Relaxed structures from a DFT study of SiMe3(NHSiMe3) adsorbed on bare cubic TaN(100), distorted

They can include metastable forms and reference structures, such as a clean host or a free molecule. Learned potentials proposed many of the starting structures, and made any amorphous part.

A slab (C6H19N49Si2Ta48), relaxed in vdW-DF2 with the first 32 atoms held:
124
Lattice="12.7711 0 0 0 12.7711 0 0 0 29.8468" pbc="T T F"
N 0 0 5.146
N 3.193 0 5.146
N 6.385 0 5.146
N 9.578 0 5.146
Ta 1.596 1.596 5.146
Ta 4.789 1.596 5.146
Ta 7.981 1.596 5.146
Ta 11.175 1.596 5.146
N 0 3.193 5.146
N 3.193 3.193 5.146
N 6.385 3.193 5.146
N 9.578 3.193 5.146
Ta 1.596 4.789 5.146
Ta 4.789 4.789 5.146
Ta 7.981 4.789 5.146
Ta 11.175 4.789 5.146
N 0 6.385 5.146
N 3.193 6.385 5.146
N 6.385 6.385 5.146
N 9.578 6.385 5.146
Ta 1.596 7.981 5.146
Ta 4.789 7.981 5.146
Ta 7.981 7.981 5.146
Ta 11.175 7.981 5.146
N 0 9.578 5.146
N 3.193 9.578 5.146
N 6.385 9.578 5.146
N 9.578 9.578 5.146
Ta 1.596 11.175 5.146
Ta 4.789 11.175 5.146
Ta 7.981 11.175 5.146
Ta 11.175 11.175 5.146
Ta 9.506 0.135 7.331
N 4.737 1.425 7.325
N 1.645 1.764 7.33
Ta 9.644 3.063 7.338
N 1.663 4.586 7.321
N 4.728 4.997 7.323
Ta 9.501 6.51 7.331
N 4.739 7.814 7.332
N 1.648 8.148 7.331
Ta 9.652 9.453 7.331
N 1.661 10.964 7.322
N 4.726 11.38 7.318
N 11.275 1.44 7.368
N 7.888 1.759 7.393
Ta 3.434 3.207 7.381
Ta 6.199 3.224 7.408
N 8.031 4.688 7.355
N 11.118 4.889 7.355
Ta 0.179 6.352 7.405
Ta 2.952 6.372 7.381
N 11.259 7.816 7.388
N 7.896 8.147 7.391
Ta 3.435 9.59 7.378
Ta 6.205 9.609 7.409
N 8.038 11.078 7.355
N 11.12 11.277 7.351
Ta 0.185 12.735 7.406
Ta 2.949 12.757 7.38
Ta 6.438 0.015 7.505
Ta 12.726 3.188 7.503
Ta 6.437 6.404 7.51
Ta 12.72 9.559 7.506
Ta 4.931 1.493 9.538
Ta 1.433 1.697 9.549
Ta 11.304 1.736 9.549
Ta 11.319 4.635 9.545
Ta 4.942 4.925 9.546
Ta 7.841 4.947 9.545
Ta 1.444 11.038 9.541
Ta 11.32 11.009 9.54
Ta 4.945 11.299 9.54
Ta 7.84 11.338 9.544
N 3.182 0.004 9.583
N 9.545 0.012 9.598
Ta 7.824 1.462 9.579
N 3.196 3.187 9.59
N 9.603 3.202 9.605
Ta 1.442 4.655 9.551
N 3.185 6.393 9.591
N 9.546 6.391 9.603
Ta 7.837 7.846 9.578
Ta 4.933 7.885 9.553
Ta 1.451 8.082 9.552
Ta 11.321 8.116 9.575
N 3.204 9.574 9.593
N 9.613 9.576 9.602
N 6.419 3.213 9.79
N 12.736 6.367 9.793
N 6.427 9.598 9.794
N 12.73 12.75 9.775
N 6.362 0.009 10.305
N 0.017 3.193 10.314
N 6.367 6.396 10.297
N 0.017 9.569 10.303
H 11.075 0.889 12.091
H 3.797 2.527 12.24
H 3.2 12.089 12.236
H 11.033 2.471 12.905
H 1.073 2.295 13.031
C 11.009 1.389 13.066
H 12.67 11.272 13.241
C 3.951 2.389 13.316
C 3.332 12.115 13.321
H 10.031 1.134 13.488
N 1.171 1.425 13.55
H 5.006 2.143 13.473
H 4.384 11.899 13.538
H 2.732 11.307 13.75
H 3.76 3.354 13.796
Si 2.827 1.035 14.012
Si 12.42 0.811 14.191
C 12.478 11.692 14.234
H 11.524 11.289 14.589
H 0.485 11.32 14.908
C 3.023 0.963 15.896
C 12.067 1.457 15.938
H 12.033 2.551 15.952
H 4.062 0.745 16.163
H 2.403 0.179 16.341
H 11.102 1.09 16.303
H 2.748 1.912 16.365
H 0.062 1.142 16.651

A slab (C6H19N49Si2Ta48), relaxed in rev-vdW-DF2 with the first 32 atoms held:
124
Lattice="12.4534 0 0 0 12.4534 0 0 0 29.1044" pbc="T T F"
N 0 0 5.018
N 3.113 0 5.018
N 6.226 0 5.018
N 9.339 0 5.018
Ta 1.557 1.557 5.018
Ta 4.67 1.557 5.018
Ta 7.783 1.557 5.018
Ta 10.897 1.557 5.018
N 0 3.113 5.018
N 3.113 3.113 5.018
N 6.226 3.113 5.018
N 9.339 3.113 5.018
Ta 1.557 4.67 5.018
Ta 4.67 4.67 5.018
Ta 7.783 4.67 5.018
Ta 10.897 4.67 5.018
N 0 6.226 5.018
N 3.113 6.226 5.018
N 6.226 6.226 5.018
N 9.339 6.226 5.018
Ta 1.557 7.783 5.018
Ta 4.67 7.783 5.018
Ta 7.783 7.783 5.018
Ta 10.897 7.783 5.018
N 0 9.339 5.018
N 3.113 9.339 5.018
N 6.226 9.339 5.018
N 9.339 9.339 5.018
Ta 1.557 10.897 5.018
Ta 4.67 10.897 5.018
Ta 7.783 10.897 5.018
Ta 10.897 10.897 5.018
N 10.865 1.382 7.147
N 7.799 1.75 7.131
N 7.802 4.497 7.14
N 4.66 4.842 7.144
N 10.876 4.848 7.142
N 4.654 7.609 7.136
N 10.877 7.601 7.142
N 7.793 7.952 7.079
N 7.791 10.704 7.14
N 10.863 11.064 7.148
N 4.682 1.395 7.161
N 1.574 1.715 7.165
Ta 3.262 3.109 7.167
Ta 9.525 3.12 7.164
Ta 12.325 3.11 7.223
N 1.568 4.496 7.163
Ta 2.959 6.225 7.162
Ta 6.386 6.225 7.217
Ta 9.138 6.225 7.212
N 1.563 7.952 7.165
Ta 3.252 9.347 7.171
Ta 9.514 9.323 7.182
Ta 12.319 9.338 7.226
N 1.562 10.734 7.166
N 4.689 11.057 7.167
Ta 2.99 12.446 7.165
Ta 9.163 12.452 7.182
Ta 0.092 -0.001 7.26
Ta 6.376 0.006 7.275
Ta 6.135 3.141 7.303
Ta 0.099 6.223 7.255
Ta 6.124 9.312 7.287
Ta 4.712 7.856 9.243
Ta 1.469 1.473 9.274
Ta 7.727 1.506 9.271
Ta 11.013 1.508 9.259
Ta 4.715 1.618 9.266
N 9.387 3.093 9.345
Ta 4.744 4.612 9.254
Ta 10.999 4.706 9.257
Ta 1.469 4.75 9.275
Ta 1.463 7.706 9.275
Ta 11 7.74 9.257
Ta 4.715 10.846 9.27
Ta 7.714 10.927 9.266
Ta 10.996 10.934 9.262
Ta 1.468 10.974 9.277
N 3.103 3.116 9.432
N 3.108 6.226 9.429
N 9.354 6.23 9.425
Ta 7.726 7.813 9.394
N 3.092 9.342 9.439
N 9.384 9.354 9.381
N 9.341 12.448 9.449
N 3.113 0.003 9.453
Ta 7.723 4.645 9.498
N 6.171 6.244 9.518
N 0.031 3.107 9.597
N 0.028 9.344 9.604
N 6.224 9.367 9.621
N 6.154 12.446 9.623
N 6.235 3.075 9.655
N 12.437 6.223 9.82
N 12.438 12.447 9.826
H 7.134 1.311 11.528
N 7.872 4.639 11.514
H 8.552 10.743 11.603
H 8.914 1.752 11.666
H 8.341 5.474 11.877
Si 7.905 8.294 12.016
H 6.808 10.586 12.064
C 7.932 1.747 12.172
H 5.022 3.26 12.304
H 10.403 8.309 12.307
C 7.825 10.202 12.253
Si 7.47 3.491 12.757
H 9.776 6.718 12.773
C 9.566 7.799 12.82
H 5.535 8.068 12.791
H 8.013 1.022 12.999
H 6.412 6.55 13.058
C 6.5 7.644 13.121
C 5.639 3.481 13.19
H 8.098 10.514 13.277
H 5.314 4.454 13.591
H 5.418 2.712 13.948
H 9.608 8.098 13.881
H 9.56 3.84 14.079
H 6.643 7.923 14.178
C 8.48 3.9 14.287
H 8.261 4.92 14.639
H 8.255 3.207 15.112

A slab (C6H19N49Si2Ta48), relaxed in vdW-DF2 with the first 32 atoms held:
124
Lattice="12.7711 0 0 0 12.7711 0 0 0 29.8468" pbc="T T F"
N 0 0 5.146
N 3.193 0 5.146
N 6.385 0 5.146
N 9.578 0 5.146
Ta 1.596 1.596 5.146
Ta 4.789 1.596 5.146
Ta 7.981 1.596 5.146
Ta 11.175 1.596 5.146
N 0 3.193 5.146
N 3.193 3.193 5.146
N 6.385 3.193 5.146
N 9.578 3.193 5.146
Ta 1.596 4.789 5.146
Ta 4.789 4.789 5.146
Ta 7.981 4.789 5.146
Ta 11.175 4.789 5.146
N 0 6.385 5.146
N 3.193 6.385 5.146
N 6.385 6.385 5.146
N 9.578 6.385 5.146
Ta 1.596 7.981 5.146
Ta 4.789 7.981 5.146
Ta 7.981 7.981 5.146
Ta 11.175 7.981 5.146
N 0 9.578 5.146
N 3.193 9.578 5.146
N 6.385 9.578 5.146
N 9.578 9.578 5.146
Ta 1.596 11.175 5.146
Ta 4.789 11.175 5.146
Ta 7.981 11.175 5.146
Ta 11.175 11.175 5.146
N 7.825 8.035 7.22
Ta 9.467 0.045 7.318
N 4.749 1.413 7.317
N 1.664 1.764 7.326
Ta 9.698 3.185 7.331
N 1.688 4.578 7.32
N 8.019 4.774 7.293
N 4.795 4.984 7.347
N 1.678 8.15 7.339
N 1.698 10.98 7.321
N 4.741 11.38 7.309
N 11.191 1.421 7.381
N 7.984 1.797 7.383
Ta 3.461 3.209 7.367
Ta 6.222 3.223 7.393
N 11.179 4.951 7.359
Ta 0.227 6.362 7.394
Ta 3.009 6.372 7.375
Ta 9.54 6.561 7.384
N 4.813 7.771 7.356
N 11.34 7.853 7.401
Ta 9.609 9.367 7.36
Ta 3.461 9.566 7.362
Ta 6.214 9.572 7.41
N 8.033 10.998 7.358
N 11.113 11.227 7.357
Ta 0.173 12.738 7.399
Ta 2.961 12.76 7.372
Ta 6.464 0.005 7.463
Ta 12.727 3.183 7.478
Ta 12.764 9.578 7.515
Ta 6.503 6.353 7.691
Ta 7.826 1.448 9.532
Ta 4.927 1.464 9.517
Ta 1.46 1.699 9.533
Ta 11.334 1.76 9.547
Ta 1.496 4.662 9.53
Ta 11.37 4.682 9.522
Ta 11.325 11.003 9.533
Ta 1.461 11.071 9.544
Ta 4.945 11.279 9.522
Ta 7.842 11.344 9.521
N 9.529 0.012 9.59
N 3.226 3.167 9.582
N 9.636 3.233 9.641
Ta 4.998 4.875 9.589
N 3.22 6.382 9.585
N 9.7 6.361 9.611
Ta 4.934 7.911 9.563
Ta 1.499 8.102 9.551
Ta 11.386 8.096 9.576
N 3.24 9.589 9.602
N 9.632 9.575 9.624
N 3.183 12.769 9.589
N 6.431 3.189 9.722
N 0.046 6.384 9.804
Ta 7.991 7.947 9.756
N 6.436 9.6 9.771
N 12.72 12.761 9.77
Ta 8.02 4.888 9.908
N 6.372 6.433 10.146
N 6.352 -0.001 10.278
N 0.054 3.192 10.272
N 0.058 9.587 10.302
N 8.053 4.756 11.936
H 8.671 1.467 12.104
H 7.442 5.462 12.346
Si 8.209 8.408 12.442
H 9.199 10.759 12.376
H 11.067 3.397 12.529
H 7.426 10.844 12.495
H 7.083 1.79 12.833
C 8.315 10.296 12.829
H 10.685 8.251 12.872
C 8.161 1.907 12.972
H 9.955 6.648 12.991
Si 8.664 3.717 13.238
C 9.808 7.701 13.236
H 5.807 8.417 13.181
C 10.548 3.762 13.418
H 6.44 6.795 13.412
C 6.695 7.855 13.494
H 10.919 4.768 13.63
H 8.455 1.292 13.83
H 8.391 10.454 13.912
H 10.848 3.117 14.252
H 9.793 7.802 14.328
H 6.865 8.072 14.555
H 6.787 4.302 14.8
C 7.88 4.336 14.845
H 8.173 5.367 15.062
H 8.197 3.718 15.69
